Relaxed structures from a DFT study of RhCp adsorbed on Rh(111)

They can include metastable forms and reference structures, such as a clean host or a free molecule. Learned potentials proposed many of the starting structures, and made any amorphous part.

A slab (C5H5Rh65), relaxed in rev-vdW-DF2 with the first 32 atoms held:
75
Lattice="10.7803 0 0 -5.3901 9.336 0 0 0 22.5" pbc="T T F"
Rh 0 1.556 6
Rh 2.695 1.556 6
Rh 5.39 1.556 6
Rh 8.085 1.556 6
Rh -1.347 3.89 6
Rh 1.347 3.89 6
Rh 4.043 3.89 6
Rh 6.738 3.89 6
Rh -2.695 6.224 6
Rh 0 6.224 6
Rh 2.695 6.224 6
Rh 5.39 6.224 6
Rh -4.043 8.558 6
Rh -1.348 8.558 6
Rh 1.348 8.558 6
Rh 4.043 8.558 6
Rh 1.347 0.778 8.2
Rh 4.043 0.778 8.2
Rh 6.738 0.778 8.2
Rh 9.433 0.778 8.2
Rh 0 3.112 8.2
Rh 2.695 3.112 8.2
Rh 5.39 3.112 8.2
Rh 8.085 3.112 8.2
Rh -1.347 5.446 8.2
Rh 1.347 5.446 8.2
Rh 4.043 5.446 8.2
Rh 6.738 5.446 8.2
Rh -2.695 7.78 8.2
Rh 0 7.78 8.2
Rh 2.695 7.78 8.2
Rh 5.39 7.78 8.2
Rh 0.005 0.008 10.376
Rh 2.683 0.006 10.368
Rh 5.385 0.003 10.366
Rh 8.081 0.003 10.366
Rh -1.344 2.341 10.368
Rh 1.342 2.337 10.371
Rh 4.031 2.341 10.368
Rh 6.733 2.337 10.37
Rh -2.696 4.669 10.369
Rh -0.005 4.662 10.368
Rh 2.691 4.66 10.376
Rh 5.381 4.669 10.369
Rh -4.048 7.009 10.369
Rh -1.353 7.005 10.369
Rh 1.343 7.004 10.366
Rh 4.037 7.005 10.368
Rh 5.393 1.563 12.538
Rh 8.074 1.559 12.537
Rh -1.369 3.903 12.54
Rh 4.044 3.897 12.545
Rh 6.728 3.895 12.537
Rh -2.704 6.23 12.537
Rh -0.008 6.233 12.536
Rh 2.691 6.233 12.539
Rh 5.386 6.226 12.536
Rh -4.047 8.552 12.544
Rh -1.352 8.552 12.538
Rh 1.343 8.561 12.535
Rh 4.033 8.558 12.539
Rh -0.071 1.528 12.556
Rh 2.766 1.514 12.55
Rh 1.336 3.967 12.556
Rh 1.363 2.327 14.481
H 0.521 0.18 16.299
H 3.148 0.847 16.275
C 0.924 1.189 16.323
C 2.313 1.542 16.309
C 0.16 2.402 16.334
H -0.925 2.473 16.318
C 2.408 2.972 16.321
C 1.076 3.502 16.327
H 3.328 3.552 16.293
H 0.809 4.556 16.308

A slab (C5H5Rh65), relaxed in rev-vdW-DF2 with the first 32 atoms held:
75
Lattice="10.7803 0 0 -5.3901 9.336 0 0 0 22.5" pbc="T T F"
Rh 0 1.556 6
Rh 2.695 1.556 6
Rh 5.39 1.556 6
Rh 8.085 1.556 6
Rh -1.347 3.89 6
Rh 1.347 3.89 6
Rh 4.043 3.89 6
Rh 6.738 3.89 6
Rh -2.695 6.224 6
Rh 0 6.224 6
Rh 2.695 6.224 6
Rh 5.39 6.224 6
Rh -4.043 8.558 6
Rh -1.348 8.558 6
Rh 1.348 8.558 6
Rh 4.043 8.558 6
Rh 1.347 0.778 8.2
Rh 4.043 0.778 8.2
Rh 6.738 0.778 8.2
Rh 9.433 0.778 8.2
Rh 0 3.112 8.2
Rh 2.695 3.112 8.2
Rh 5.39 3.112 8.2
Rh 8.085 3.112 8.2
Rh -1.347 5.446 8.2
Rh 1.347 5.446 8.2
Rh 4.043 5.446 8.2
Rh 6.738 5.446 8.2
Rh -2.695 7.78 8.2
Rh 0 7.78 8.2
Rh 2.695 7.78 8.2
Rh 5.39 7.78 8.2
Rh 2.69 0.003 10.369
Rh 5.393 0.008 10.368
Rh 8.079 0.003 10.371
Rh 10.768 0.007 10.368
Rh 1.339 2.335 10.369
Rh 4.041 2.335 10.369
Rh 6.733 2.328 10.369
Rh 9.429 2.326 10.376
Rh -0.006 4.671 10.368
Rh 2.69 4.675 10.369
Rh 5.385 4.671 10.37
Rh 8.081 4.67 10.366
Rh -1.352 7.005 10.366
Rh 1.353 7.009 10.376
Rh 4.031 7.009 10.369
Rh 6.733 7.005 10.366
Rh 0.003 1.563 12.544
Rh 2.685 1.561 12.537
Rh 5.369 1.568 12.54
Rh -1.352 3.898 12.539
Rh 1.343 3.892 12.536
Rh 4.033 3.896 12.537
Rh 6.729 3.899 12.537
Rh -2.7 6.227 12.535
Rh -0.01 6.224 12.539
Rh 2.69 6.219 12.544
Rh 5.385 6.218 12.538
Rh -4.04 8.565 12.538
Rh -1.36 8.561 12.537
Rh 8.075 1.632 12.556
Rh 1.274 8.528 12.555
Rh 4.112 8.519 12.552
Rh 2.701 9.329 14.481
C 7.18 0.796 16.331
C 8.581 1.103 16.325
H 6.368 1.518 16.311
H 9.016 2.099 16.303
H 3.198 7.069 16.294
C 2.964 8.131 16.322
H 0.715 8.156 16.291
C 1.652 8.706 16.319
H 4.997 9.097 16.294
C 3.916 9.203 16.32

A slab (C5H5Rh65), relaxed in rev-vdW-DF2 with the first 32 atoms held:
75
Lattice="10.7803 0 0 -5.3901 9.336 0 0 0 22.5" pbc="T T F"
Rh 0 1.556 6
Rh 2.695 1.556 6
Rh 5.39 1.556 6
Rh 8.085 1.556 6
Rh -1.347 3.89 6
Rh 1.347 3.89 6
Rh 4.043 3.89 6
Rh 6.738 3.89 6
Rh -2.695 6.224 6
Rh 0 6.224 6
Rh 2.695 6.224 6
Rh 5.39 6.224 6
Rh -4.043 8.558 6
Rh -1.348 8.558 6
Rh 1.348 8.558 6
Rh 4.043 8.558 6
Rh 1.347 0.778 8.2
Rh 4.043 0.778 8.2
Rh 6.738 0.778 8.2
Rh 9.433 0.778 8.2
Rh 0 3.112 8.2
Rh 2.695 3.112 8.2
Rh 5.39 3.112 8.2
Rh 8.085 3.112 8.2
Rh -1.347 5.446 8.2
Rh 1.347 5.446 8.2
Rh 4.043 5.446 8.2
Rh 6.738 5.446 8.2
Rh -2.695 7.78 8.2
Rh 0 7.78 8.2
Rh 2.695 7.78 8.2
Rh 5.39 7.78 8.2
Rh 0.004 4.676 10.349
Rh 5.374 4.677 10.348
Rh 2.69 9.328 10.35
Rh 2.689 0.004 10.366
Rh 5.386 0.006 10.372
Rh 10.774 0.006 10.371
Rh 1.339 2.337 10.371
Rh 4.042 2.335 10.371
Rh 6.738 2.341 10.377
Rh 9.422 2.34 10.376
Rh 2.69 4.671 10.369
Rh 8.079 4.664 10.377
Rh -1.356 7.003 10.372
Rh 1.343 7.005 10.368
Rh 4.037 7.005 10.369
Rh 6.736 7.002 10.371
Rh 0.001 1.555 12.55
Rh 2.688 1.56 12.535
Rh 1.334 3.897 12.531
Rh 4.042 3.896 12.53
Rh -0.009 6.222 12.53
Rh 2.688 6.228 12.537
Rh 5.385 6.222 12.53
Rh -4.049 8.562 12.535
Rh -1.353 8.561 12.536
Rh 1.345 8.567 12.53
Rh 4.03 8.567 12.531
Rh 5.374 1.557 12.55
Rh 8.082 1.551 12.573
Rh -1.344 3.895 12.572
Rh 6.718 3.901 12.574
Rh -2.704 6.237 12.55
Rh 8.061 3.127 14.584
H 7.332 0.943 16.387
H -0.856 1.738 16.377
C 7.685 1.97 16.413
C 9.056 2.39 16.41
C 6.86 3.143 16.428
H 5.773 3.16 16.413
C -1.704 3.823 16.404
C 7.721 4.29 16.426
H -0.816 4.448 16.369
H 7.401 5.328 16.407
